Relaxed crystal structures

(NH4)2MoCl6 (I4/mmm), relaxed in r2SCAN+rVV10:
{"group": "I4/mmm", "cell": {"a": 6.811, "c": 10.158}, "sites": [["N", "4d", 0, 0.5, 0.25], ["H", "16n", 0, 0.3765, 0.3077], ["Mo", "2a", 0, 0, 0], ["Cl", "4e", 0, 0, 0.2387], ["Cl", "8h", 0.2457, 0.2457, 0]]}

Mn2NCl (Pna21), relaxed in r2SCAN+rVV10:
{"group": "Pna2_1", "cell": {"a": 6.164, "b": 7.461, "c": 5.877}, "sites": [["N", "4a", 0.0802, 0.1251, 0], ["Cl", "4a", 0.062, 0.6267, -0.0088], ["Mn", "4a", 0.0557, 0.0632, 0.3209], ["Mn", "4a", 0.3789, 0.1819, 0.9236]]}

NH4NbCl3 (P21/m), relaxed in r2SCAN+rVV10:
{"group": "P2_1/m", "cell": {"a": 7.207, "b": 5.558, "c": 7.301, "beta": 119.49}, "sites": [["N", "2e", 0.329, 0.25, 0.6597], ["H", "2e", 0.1766, 0.25, 0.6392], ["H", "2e", 0.3239, 0.25, 0.516], ["H", "4f", 0.4086, 0.0999, 0.7423], ["Nb", "2a", 0, 0, 0], ["Cl", "2e", 0.3428, 0.25, 0.2191], ["Cl", "2e", 0.7798, 0.25, 0.1224], ["Cl", "2e", 0.8763, 0.25, 0.6607]]}

NH4MoCl4 (C2), relaxed in r2SCAN+rVV10:
{"group": "C2", "cell": {"a": 19.925, "b": 6.294, "c": 6.482, "beta": 128.87}, "sites": [["Mo", "4c", 0.05, 0, 0.2747], ["Cl", "2a", 0, 0.3262, 0], ["Cl", "4c", 0.0956, 0.8453, 0.0352], ["Cl", "2b", 0, 0.178, 0.5], ["Cl", "4c", 0.1074, 0.7001, 0.5592], ["Cl", "4c", 0.1882, 0.1823, 0.5698], ["N", "4c", 0.1798, 0.3263, 0.0463], ["H", "4c", 0.2297, 0.426, 0.1854], ["H", "4c", 0.1222, 0.3959, 0.9723], ["H", "4c", 0.1815, 0.2974, -0.1066], ["H", "4c", 0.1848, 0.1862, 0.1348]]}

NH4WCl4 (C2), relaxed in r2SCAN+rVV10:
{"group": "C2", "cell": {"a": 19.576, "b": 6.376, "c": 6.329, "beta": 128.03}, "sites": [["W", "4c", 0.0467, 0, 0.2562], ["Cl", "2a", 0, 0.3335, 0], ["Cl", "4c", 0.1009, 0.8505, 0.0283], ["Cl", "2b", 0, 0.1739, 0.5], ["Cl", "4c", 0.102, 0.6958, 0.5291], ["Cl", "4c", 0.1864, 0.1742, 0.552], ["N", "4c", 0.1786, 0.3354, 0.0352], ["H", "4c", 0.2317, 0.4213, 0.1859], ["H", "4c", 0.1232, 0.4129, 0.9729], ["H", "4c", 0.1792, 0.3152, 0.8751], ["H", "4c", 0.1789, 0.1918, 0.1081]]}

NH4WCl4 (C2), relaxed in r2SCAN+rVV10:
{"group": "C2", "cell": {"a": 19.818, "b": 6.296, "c": 6.444, "beta": 128.63}, "sites": [["W", "4c", 0.049, 0, 0.2706], ["Cl", "2a", 0, 0.3252, 0], ["Cl", "4c", 0.0956, 0.8451, 0.0335], ["Cl", "2b", 0, 0.1757, 0.5], ["Cl", "4c", 0.1062, 0.699, 0.5548], ["Cl", "4c", 0.1879, 0.1795, 0.566], ["N", "4c", 0.1797, 0.3268, 0.0434], ["H", "4c", 0.23, 0.4251, 0.1844], ["H", "4c", 0.1222, 0.3991, 0.9666], ["H", "4c", 0.1824, 0.2959, 0.8918], ["H", "4c", 0.1832, 0.1875, 0.1313]]}

NH4VHCl2 (Cmcm), relaxed in r2SCAN+rVV10:
{"group": "Cmcm", "cell": {"a": 7.112, "b": 10.971, "c": 5.426}, "sites": [["N", "4c", 0, 0.3531, 0.25], ["H", "8f", 0, 0.299, 0.0968], ["H", "8g", 0.1175, 0.4075, 0.25], ["V", "4a", 0, 0, 0], ["H", "4c", 0, 0.8853, 0.25], ["Cl", "8g", 0.2396, 0.1077, 0.25]]}

NH4VHCl2 (P21/m), relaxed in r2SCAN+rVV10:
{"group": "P2_1/m", "cell": {"a": 6.552, "b": 5.432, "c": 6.6, "beta": 115.19}, "sites": [["V", "2a", 0, 0, 0], ["Cl", "2e", 0.3529, 0.25, 0.1232], ["Cl", "2e", 0.8589, 0.25, 0.6528], ["H", "2e", 0.8956, 0.25, 0.1191], ["N", "2e", 0.3423, 0.25, 0.6321], ["H", "2e", 0.1803, 0.25, 0.6209], ["H", "2e", 0.3363, 0.25, 0.4742], ["H", "4f", 0.4259, 0.0963, 0.7171]]}

NH4VHCl2 (P21/m), relaxed in r2SCAN:
{"group": "P2_1/m", "cell": {"a": 6.682, "b": 5.467, "c": 6.734, "beta": 115.8}, "sites": [["V", "2a", 0, 0, 0], ["Cl", "2e", 0.349, 0.25, 0.1307], ["Cl", "2e", 0.8664, 0.25, 0.6578], ["H", "2e", 0.8944, 0.25, 0.1112], ["N", "2e", 0.3432, 0.25, 0.6369], ["H", "2e", 0.1869, 0.25, 0.6326], ["H", "2e", 0.3288, 0.25, 0.479], ["H", "4f", 0.4283, 0.0973, 0.7183]]}

(NH4)2V2HCl5 (Pm), relaxed in r2SCAN+rVV10:
{"group": "Pm", "cell": {"a": 6.79, "b": 5.673, "c": 6.83, "beta": 117.79}, "sites": [["V", "2c", 0, 0.2344, 0], ["Cl", "1a", 0.3496, 0, 0.166], ["Cl", "1a", 0.8578, 0, 0.6562], ["H", "1a", 0.8831, 0, 0.1025], ["N", "1a", 0.3413, 0, 0.654], ["H", "1a", 0.1828, 0, 0.6391], ["H", "1a", 0.3336, 0, 0.4999], ["H", "2c", 0.4245, 0.1477, 0.7384], ["Cl", "1b", 0.6701, 0.5, 0.84], ["Cl", "1b", 0.136, 0.5, 0.3259], ["Cl", "1b", 0.1769, 0.5, 0.8463], ["N", "1b", 0.6621, 0.5, 0.3464], ["H", "1b", 0.8179, 0.5, 0.3547], ["H", "1b", 0.678, 0.5, 0.5037], ["H", "2c", 0.5752, 0.3532, 0.2638]]}
